Relaxed structures: Fddd Sc2Te3(001) on Pbam PbZrO3(100)

2 cells of Sc2Te3(001) on 1 of PbZrO3(100), with [100] along [001]; the film is strained by +1.0% and −0.8% in the plane and +0.3% along its normal. The learned potential PET-MAD placed the film on the substrate, for up to three pairs of terminations. DFT then relaxed up to 6 Å on each side of the interface, with the rest of the substrate held and the rest of the film rigid, and the same atoms of each slab alone.

The interface (84 O, 28 Pb, 32 Sc, 48 Te and 28 Zr atoms), relaxed in r2SCAN+rVV10:
220
Lattice="8.193 0 0 0 11.8044 0 0 0 60.48" pbc="T T F"
O 0.007 1.377 7.188
O 4.104 1.502 7.243
Zr 2.041 1.475 7.781
Zr 6.163 1.473 7.781
Pb 8.182 10.057 7.865
Pb 4.089 4.586 8.055
O 2.058 3.02 8.892
O 6.141 3.011 8.901
O 6.246 11.742 8.977
O 1.964 11.758 8.993
O 2.587 5.87 9.184
O 5.597 5.867 9.184
O 1.409 8.964 9.167
O 6.775 8.955 9.168
Pb 4.096 7.162 10.331
Pb 8.192 7.52 10.267
O 4.095 3.99 10.53
O 8.192 4.584 10.526
Zr 2.071 10.354 10.541
Zr 6.12 10.352 10.542
Zr 1.996 4.463 10.569
Zr 6.194 4.461 10.568
O 4.096 9.983 10.661
Pb 8.191 1.55 10.809
Pb 4.093 1.709 10.879
O 0 10.818 10.953
O 1.896 2.721 11.798
O 6.296 2.724 11.802
O 2.292 5.879 12.053
O 5.897 5.881 12.052
O 1.703 8.872 12.069
O 6.491 8.872 12.068
O 2.407 11.7 12.114
O 5.786 11.702 12.11
O 0 1.11 13.189
Pb 0 10.284 13.245
Pb 4.096 10.354 13.202
O 4.096 1.858 13.332
Zr 2.051 7.371 13.434
Zr 6.142 7.371 13.434
Zr 2.051 1.469 13.533
Zr 6.142 1.469 13.533
O 4.096 7.76 13.635
Pb 0 4.382 13.722
Pb 4.096 4.452 13.765
O 0 7.013 13.778
O 1.786 3.086 14.772
O 6.407 3.086 14.772
O 2.232 0 14.954
O 5.961 0 14.954
O 2.439 5.902 14.954
O 5.754 5.902 14.954
O 1.786 8.718 15.135
O 6.407 8.718 15.135
O 0 4.792 16.129
Pb 4.096 7.352 16.142
Pb 0 7.422 16.185
O 4.096 4.045 16.272
Zr 2.051 10.335 16.374
Zr 6.142 10.335 16.374
Zr 2.051 4.433 16.474
Zr 6.142 4.433 16.474
O 4.096 9.947 16.575
Pb 0 1.52 16.662
Pb 4.096 1.45 16.705
O 0 10.694 16.718
O 1.786 2.816 17.712
O 6.407 2.816 17.712
O 2.439 0 17.894
O 5.754 0 17.894
O 2.232 5.902 17.894
O 5.961 5.902 17.894
O 1.786 8.989 18.076
O 6.407 8.989 18.076
O 0 1.11 19.07
Pb 0 10.284 19.125
Pb 4.096 10.354 19.082
O 4.096 1.858 19.212
Zr 2.051 7.371 19.314
Zr 6.142 7.371 19.314
Zr 2.051 1.469 19.414
Zr 6.142 1.469 19.414
O 4.096 7.76 19.516
Pb 0 4.382 19.603
Pb 4.096 4.452 19.645
O 0 7.013 19.658
O 1.786 3.086 20.652
O 6.407 3.086 20.652
O 2.232 0 20.834
O 5.961 0 20.834
O 2.439 5.902 20.834
O 5.754 5.902 20.834
O 1.786 8.718 21.016
O 6.407 8.718 21.016
O 0 4.792 22.01
Pb 4.096 7.352 22.023
Pb 0 7.422 22.065
O 4.096 4.045 22.153
Zr 2.051 10.335 22.254
Zr 6.142 10.335 22.254
Zr 2.051 4.433 22.354
Zr 6.142 4.433 22.354
Pb 4.081 1.338 22.499
O 4.096 9.947 22.456
Pb 0.006 1.452 22.624
O 0.002 10.622 22.602
O 5.808 0.141 23.626
O 2.371 0.132 23.652
O 6.542 2.952 23.741
O 5.974 5.931 23.739
O 1.66 2.958 23.752
O 2.218 5.939 23.753
O 1.904 9.12 24.029
O 6.309 9.117 24.021
O 0.001 0.966 24.919
Pb 4.092 10.043 24.919
O 4.102 7.748 24.995
Pb 0.018 10.225 24.98
O 4.087 1.861 25.105
Zr 6.083 1.456 25.24
Zr 2.034 7.349 25.231
Zr 6.185 7.345 25.205
Zr 2.087 1.462 25.271
Pb 4.092 4.652 25.41
O 0.013 7.417 25.407
Pb 8.175 4.236 25.462
O 1.388 2.839 26.608
O 6.721 2.861 26.581
O 5.579 5.945 26.59
O 2.614 5.962 26.622
O 6.177 11.779 26.721
O 2.09 0.03 26.814
O 5.858 8.754 26.923
O 2.421 8.868 26.968
Pb 8.119 1.674 27.866
Pb 4.137 7.059 27.889
Zr 6.271 10.29 27.958
Zr 2.102 10.377 28.078
O 0.065 10.407 28.365
O 4.27 10.833 28.933
Te 5.521 2.445 30.504
Te 1.524 2.816 30.551
Te 1.598 8.365 30.583
Te 5.738 8.561 30.699
Sc 4.949 11.396 30.673
Sc 1.517 5.575 30.99
Sc 7.578 2.559 32.534
Te 7.496 11.479 32.457
Sc 3.555 2.591 32.63
Te 3.682 5.552 32.73
Te 7.573 5.565 32.733
Sc 3.608 8.488 32.668
Sc 7.737 8.591 32.709
Te 3.231 11.423 32.865
Te 1.492 2.619 34.696
Te 5.611 2.572 34.69
Te 5.636 8.543 34.73
Sc 5.607 11.467 34.67
Sc 1.514 5.52 34.75
Te 1.576 8.448 34.773
Sc 3.567 2.596 36.809
Te 3.564 5.535 36.777
Te 7.659 5.564 36.777
Sc 7.663 8.498 36.809
Te 7.661 11.438 36.777
Te 3.562 11.466 36.777
Te 1.49 2.592 38.839
Te 5.646 2.602 38.838
Sc 1.514 5.547 38.83
Te 1.55 8.504 38.838
Te 5.586 8.495 38.839
Sc 5.611 11.45 38.83
Sc 5.613 5.549 38.851
Sc 1.517 11.451 38.851
Sc 3.568 2.6 40.869
Te 3.56 5.532 40.904
Te 7.663 5.567 40.904
Sc 7.665 8.502 40.869
Te 7.657 11.435 40.904
Te 3.567 11.469 40.904
Te 1.516 2.579 42.977
Te 5.612 2.617 42.974
Sc 5.616 5.548 43.008
Te 1.516 8.519 42.974
Te 5.613 8.481 42.977
Sc 1.52 11.45 43.008
Sc 3.566 2.597 45.031
Sc 7.66 2.594 45.047
Te 3.536 5.544 45.039
Te 7.696 5.551 45.037
Sc 3.564 8.496 45.047
Sc 7.662 8.499 45.031
Te 7.633 11.446 45.039
Te 3.599 11.453 45.037
Te 1.516 2.582 47.101
Te 5.611 2.611 47.102
Sc 5.615 5.545 47.067
Te 1.514 8.513 47.102
Te 5.612 8.485 47.101
Sc 1.518 11.447 47.067
Sc 7.662 2.598 49.12
Sc 3.566 8.5 49.12
Te 7.657 5.512 49.178
Te 3.571 5.588 49.18
Te 3.561 11.414 49.178
Te 7.667 11.49 49.18
Te 1.653 2.609 51.096
Te 5.481 2.588 51.098
Te 1.385 8.49 51.098
Te 5.749 8.511 51.096
Sc 5.613 5.55 51.302
Sc 1.519 5.552 51.309
Sc 1.516 11.452 51.302
Sc 5.615 11.455 51.309
Sc 7.662 2.604 52.802
Sc 3.566 8.506 52.802
Te 7.668 5.36 53.358
Te 3.56 5.744 53.356
Te 3.571 11.262 53.358
Te 7.656 11.646 53.356

The strained slab of Fddd Sc2Te3(001) alone (32 Sc and 48 Te atoms), relaxed in r2SCAN+rVV10:
80
Lattice="8.193 0 0 0 11.8044 0 0 0 35.84" pbc="T T F"
Te 5.632 2.363 6.499
Te 1.525 2.759 6.499
Te 1.536 8.265 6.499
Te 5.622 8.662 6.499
Sc 1.53 5.513 7.011
Sc 5.627 11.415 7.011
Sc 7.676 2.561 8.549
Sc 3.579 8.464 8.549
Sc 3.578 2.561 8.561
Sc 7.675 8.463 8.561
Te 3.703 5.522 8.739
Te 7.55 5.501 8.738
Te 3.454 11.403 8.738
Te 7.8 11.424 8.739
Te 5.621 2.529 10.674
Te 1.536 2.594 10.674
Sc 1.53 5.512 10.736
Te 1.524 8.431 10.674
Te 5.633 8.496 10.674
Sc 5.626 11.414 10.736
Sc 3.579 2.559 12.791
Te 3.577 5.498 12.759
Te 7.672 5.527 12.759
Sc 7.676 8.461 12.791
Te 3.575 11.429 12.759
Te 7.674 11.401 12.759
Te 1.502 2.555 14.821
Te 5.659 2.565 14.819
Sc 1.527 5.51 14.811
Sc 5.626 5.512 14.833
Te 1.563 8.467 14.819
Te 5.599 8.458 14.821
Sc 1.53 11.414 14.833
Sc 5.623 11.413 14.811
Sc 3.581 2.563 16.85
Te 3.573 5.496 16.886
Te 7.676 5.53 16.886
Sc 7.678 8.465 16.85
Te 3.58 11.432 16.886
Te 7.67 11.398 16.886
Te 1.529 2.542 18.958
Te 5.625 2.58 18.956
Sc 5.629 5.511 18.989
Te 5.626 8.444 18.958
Te 1.529 8.482 18.956
Sc 1.533 11.414 18.989
Sc 3.579 2.56 21.013
Sc 7.673 2.557 21.028
Te 3.549 5.507 21.02
Te 7.709 5.514 21.019
Sc 3.577 8.459 21.028
Sc 7.675 8.462 21.013
Te 3.612 11.416 21.019
Te 7.645 11.409 21.02
Sc 5.628 5.508 23.048
Sc 1.531 11.41 23.048
Te 1.529 2.546 23.083
Te 5.624 2.574 23.084
Te 5.625 8.448 23.083
Te 1.527 8.476 23.084
Sc 7.675 2.561 25.101
Sc 3.579 8.463 25.101
Te 7.67 5.475 25.16
Te 3.584 5.551 25.161
Te 3.573 11.377 25.16
Te 7.68 11.453 25.161
Te 1.666 2.572 27.077
Te 5.494 2.551 27.079
Te 1.398 8.453 27.079
Te 5.762 8.474 27.077
Sc 1.532 5.515 27.29
Sc 5.625 5.513 27.284
Sc 1.529 11.415 27.284
Sc 5.628 11.418 27.29
Sc 7.675 2.567 28.784
Sc 3.579 8.469 28.784
Te 7.681 5.323 29.339
Te 3.573 5.707 29.338
Te 3.584 11.225 29.339
Te 7.669 11.609 29.338
